Relaxed structures from a DFT study of Mn on Ir's site in Ir (Fm-3m)

They can include metastable forms and reference structures, such as a clean host or a free molecule. Learned potentials proposed many of the starting structures, and made any amorphous part.

A periodic cell (Ir107Mn, net moment 1.8 μB), relaxed in PBEsol:
108
Lattice="0 0 11.4899 11.4899 0 0 0 11.4899 0" pbc="T T T"
Ir 3.836 0 0
Mn 7.66 0 0
Ir 11.484 0 0
Ir 1.915 1.914 0
Ir 5.763 1.897 0
Ir 9.557 1.897 0
Ir 0.001 3.831 0
Ir 3.828 3.831 0
Ir 7.66 3.824 0
Ir 1.915 5.745 0
Ir 5.746 5.745 0
Ir 9.574 5.745 0
Ir 0.001 7.658 0
Ir 3.828 7.658 0
Ir 7.66 7.666 0
Ir 1.915 9.576 0
Ir 5.763 9.593 0
Ir 9.557 9.593 0
Ir 1.915 0 1.914
Ir 5.763 0 1.897
Ir 9.557 0 1.897
Ir 3.834 1.914 1.914
Ir 7.66 1.897 1.897
Ir 11.486 1.914 1.914
Ir 1.915 3.83 1.916
Ir 5.746 3.826 1.914
Ir 9.574 3.826 1.914
Ir 0 5.745 1.916
Ir 3.83 5.745 1.916
Ir 7.66 5.745 1.914
Ir 1.915 7.66 1.916
Ir 5.746 7.663 1.914
Ir 9.574 7.663 1.914
Ir 3.834 9.576 1.914
Ir 7.66 9.593 1.897
Ir 11.486 9.576 1.914
Ir 0.001 0 3.831
Ir 3.828 0 3.831
Ir 7.66 0 3.824
Ir 1.915 1.916 3.83
Ir 5.746 1.914 3.826
Ir 9.574 1.914 3.826
Ir 3.831 3.829 3.829
Ir 7.66 3.831 3.831
Ir 11.489 3.829 3.829
Ir 1.915 5.745 3.831
Ir 5.744 5.745 3.83
Ir 9.576 5.745 3.83
Ir 3.831 7.661 3.829
Ir 7.66 7.658 3.831
Ir 11.489 7.661 3.829
Ir 1.915 9.574 3.83
Ir 5.746 9.576 3.826
Ir 9.574 9.576 3.826
Ir 1.915 0 5.745
Ir 5.746 0 5.745
Ir 9.574 0 5.745
Ir 0 1.916 5.745
Ir 3.83 1.916 5.745
Ir 7.66 1.914 5.745
Ir 1.915 3.831 5.745
Ir 5.744 3.83 5.745
Ir 9.576 3.83 5.745
Ir 0.001 5.745 5.745
Ir 3.829 5.745 5.745
Ir 7.66 5.745 5.745
Ir 1.915 7.659 5.745
Ir 5.744 7.66 5.745
Ir 9.576 7.66 5.745
Ir 0 9.574 5.745
Ir 3.83 9.574 5.745
Ir 7.66 9.576 5.745
Ir 0.001 0 7.658
Ir 3.828 0 7.658
Ir 7.66 0 7.666
Ir 1.915 1.916 7.66
Ir 5.746 1.914 7.663
Ir 9.574 1.914 7.663
Ir 3.831 3.829 7.661
Ir 7.66 3.831 7.658
Ir 11.489 3.829 7.661
Ir 1.915 5.745 7.659
Ir 5.744 5.745 7.66
Ir 9.576 5.745 7.66
Ir 3.831 7.661 7.661
Ir 7.66 7.658 7.658
Ir 11.489 7.661 7.661
Ir 1.915 9.574 7.66
Ir 5.746 9.576 7.663
Ir 9.574 9.576 7.663
Ir 1.915 0 9.576
Ir 5.763 0 9.593
Ir 9.557 0 9.593
Ir 3.834 1.914 9.576
Ir 7.66 1.897 9.593
Ir 11.486 1.914 9.576
Ir 1.915 3.83 9.574
Ir 5.746 3.826 9.576
Ir 9.574 3.826 9.576
Ir 0 5.745 9.574
Ir 3.83 5.745 9.574
Ir 7.66 5.745 9.576
Ir 1.915 7.66 9.574
Ir 5.746 7.663 9.576
Ir 9.574 7.663 9.576
Ir 3.834 9.576 9.576
Ir 7.66 9.593 9.593
Ir 11.486 9.576 9.576

A periodic cell (Ir107Mn, net moment 2.5 μB), relaxed in r2SCAN:
108
Lattice="0 0 11.534 11.534 0 0 0 11.534 0" pbc="T T T"
Ir 3.854 0 0
Mn 7.689 0 0
Ir 11.524 0 0
Ir 1.922 1.921 0
Ir 5.773 1.917 0
Ir 9.606 1.917 0
Ir 0.004 3.849 0
Ir 3.84 3.849 0
Ir 7.689 3.835 0
Ir 1.922 5.767 0
Ir 5.768 5.767 0
Ir 9.61 5.767 0
Ir 0.004 7.685 0
Ir 3.84 7.685 0
Ir 7.689 7.699 0
Ir 1.922 9.613 0
Ir 5.773 9.617 0
Ir 9.606 9.617 0
Ir 1.922 0 1.921
Ir 5.773 0 1.917
Ir 9.606 0 1.917
Ir 3.847 1.922 1.922
Ir 7.689 1.917 1.917
Ir 11.532 1.922 1.922
Ir 1.922 3.845 1.925
Ir 5.767 3.842 1.922
Ir 9.612 3.842 1.922
Ir 0.001 5.767 1.925
Ir 3.844 5.767 1.925
Ir 7.689 5.767 1.921
Ir 1.922 7.689 1.925
Ir 5.767 7.692 1.922
Ir 9.612 7.692 1.922
Ir 3.847 9.612 1.922
Ir 7.689 9.617 1.917
Ir 11.532 9.612 1.922
Ir 0.004 0 3.849
Ir 3.84 0 3.849
Ir 7.689 0 3.835
Ir 1.922 1.925 3.845
Ir 5.767 1.922 3.842
Ir 9.612 1.922 3.842
Ir 3.846 3.843 3.843
Ir 7.689 3.849 3.849
Ir 11.532 3.843 3.843
Ir 1.922 5.767 3.846
Ir 5.765 5.767 3.845
Ir 9.614 5.767 3.845
Ir 3.846 7.691 3.843
Ir 7.689 7.685 3.849
Ir 11.532 7.691 3.843
Ir 1.922 9.609 3.845
Ir 5.767 9.612 3.842
Ir 9.612 9.612 3.842
Ir 1.922 0 5.767
Ir 5.768 0 5.767
Ir 9.61 0 5.767
Ir 0.001 1.925 5.767
Ir 3.844 1.925 5.767
Ir 7.689 1.921 5.767
Ir 1.922 3.846 5.767
Ir 5.765 3.845 5.767
Ir 9.614 3.845 5.767
Ir 0.002 5.767 5.767
Ir 3.843 5.767 5.767
Ir 7.689 5.767 5.767
Ir 1.922 7.688 5.767
Ir 5.765 7.689 5.767
Ir 9.614 7.689 5.767
Ir 0.001 9.609 5.767
Ir 3.844 9.609 5.767
Ir 7.689 9.613 5.767
Ir 0.004 0 7.685
Ir 3.84 0 7.685
Ir 7.689 0 7.699
Ir 1.922 1.925 7.689
Ir 5.767 1.922 7.692
Ir 9.612 1.922 7.692
Ir 3.846 3.843 7.691
Ir 7.689 3.849 7.685
Ir 11.532 3.843 7.691
Ir 1.922 5.767 7.688
Ir 5.765 5.767 7.689
Ir 9.614 5.767 7.689
Ir 3.846 7.691 7.691
Ir 7.689 7.685 7.685
Ir 11.532 7.691 7.691
Ir 1.922 9.609 7.689
Ir 5.767 9.612 7.692
Ir 9.612 9.612 7.692
Ir 1.922 0 9.613
Ir 5.773 0 9.617
Ir 9.606 0 9.617
Ir 3.847 1.922 9.612
Ir 7.689 1.917 9.617
Ir 11.532 1.922 9.612
Ir 1.922 3.845 9.609
Ir 5.767 3.842 9.612
Ir 9.612 3.842 9.612
Ir 0.001 5.767 9.609
Ir 3.844 5.767 9.609
Ir 7.689 5.767 9.613
Ir 1.922 7.689 9.609
Ir 5.767 7.692 9.612
Ir 9.612 7.692 9.612
Ir 3.847 9.612 9.612
Ir 7.689 9.617 9.617
Ir 11.532 9.612 9.612

A periodic cell (Ir107Mn, net moment 2.2 μB), relaxed in RPBE:
108
Lattice="0 0 11.6576 11.6576 0 0 0 11.6576 0" pbc="T T T"
Ir 3.893 0 0
Mn 7.772 0 0
Ir 11.65 0 0
Ir 1.943 1.942 0
Ir 5.841 1.931 0
Ir 9.703 1.931 0
Ir 0.003 3.889 0
Ir 3.883 3.889 0
Ir 7.772 3.878 0
Ir 1.943 5.829 0
Ir 5.83 5.829 0
Ir 9.713 5.829 0
Ir 0.003 7.769 0
Ir 3.883 7.769 0
Ir 7.772 7.779 0
Ir 1.943 9.716 0
Ir 5.841 9.727 0
Ir 9.703 9.727 0
Ir 1.943 0 1.942
Ir 5.841 0 1.931
Ir 9.703 0 1.931
Ir 3.889 1.943 1.943
Ir 7.772 1.931 1.931
Ir 11.655 1.943 1.943
Ir 1.943 3.886 1.945
Ir 5.829 3.883 1.943
Ir 9.714 3.883 1.943
Ir 0 5.829 1.945
Ir 3.886 5.829 1.945
Ir 7.772 5.829 1.942
Ir 1.943 7.772 1.945
Ir 5.829 7.775 1.943
Ir 9.714 7.775 1.943
Ir 3.889 9.715 1.943
Ir 7.772 9.727 1.931
Ir 11.655 9.715 1.943
Ir 0.003 0 3.889
Ir 3.883 0 3.889
Ir 7.772 0 3.878
Ir 1.943 1.945 3.886
Ir 5.829 1.943 3.883
Ir 9.714 1.943 3.883
Ir 3.887 3.884 3.884
Ir 7.772 3.889 3.889
Ir 11.656 3.884 3.884
Ir 1.943 5.829 3.887
Ir 5.827 5.829 3.886
Ir 9.716 5.829 3.886
Ir 3.887 7.773 3.884
Ir 7.772 7.769 3.889
Ir 11.656 7.773 3.884
Ir 1.943 9.713 3.886
Ir 5.829 9.715 3.883
Ir 9.714 9.715 3.883
Ir 1.943 0 5.829
Ir 5.83 0 5.829
Ir 9.713 0 5.829
Ir 0 1.945 5.829
Ir 3.886 1.945 5.829
Ir 7.772 1.942 5.829
Ir 1.943 3.887 5.829
Ir 5.827 3.886 5.829
Ir 9.716 3.886 5.829
Ir 0.001 5.829 5.829
Ir 3.885 5.829 5.829
Ir 7.772 5.829 5.829
Ir 1.943 7.771 5.829
Ir 5.827 7.772 5.829
Ir 9.716 7.772 5.829
Ir 0 9.713 5.829
Ir 3.886 9.713 5.829
Ir 7.772 9.716 5.829
Ir 0.003 0 7.769
Ir 3.883 0 7.769
Ir 7.772 0 7.779
Ir 1.943 1.945 7.772
Ir 5.829 1.943 7.775
Ir 9.714 1.943 7.775
Ir 3.887 3.884 7.773
Ir 7.772 3.889 7.769
Ir 11.656 3.884 7.773
Ir 1.943 5.829 7.771
Ir 5.827 5.829 7.772
Ir 9.716 5.829 7.772
Ir 3.887 7.773 7.773
Ir 7.772 7.769 7.769
Ir 11.656 7.773 7.773
Ir 1.943 9.713 7.772
Ir 5.829 9.715 7.775
Ir 9.714 9.715 7.775
Ir 1.943 0 9.716
Ir 5.841 0 9.727
Ir 9.703 0 9.727
Ir 3.889 1.943 9.715
Ir 7.772 1.931 9.727
Ir 11.655 1.943 9.715
Ir 1.943 3.886 9.713
Ir 5.829 3.883 9.715
Ir 9.714 3.883 9.715
Ir 0 5.829 9.713
Ir 3.886 5.829 9.713
Ir 7.772 5.829 9.716
Ir 1.943 7.772 9.713
Ir 5.829 7.775 9.715
Ir 9.714 7.775 9.715
Ir 3.889 9.715 9.715
Ir 7.772 9.727 9.727
Ir 11.655 9.715 9.715
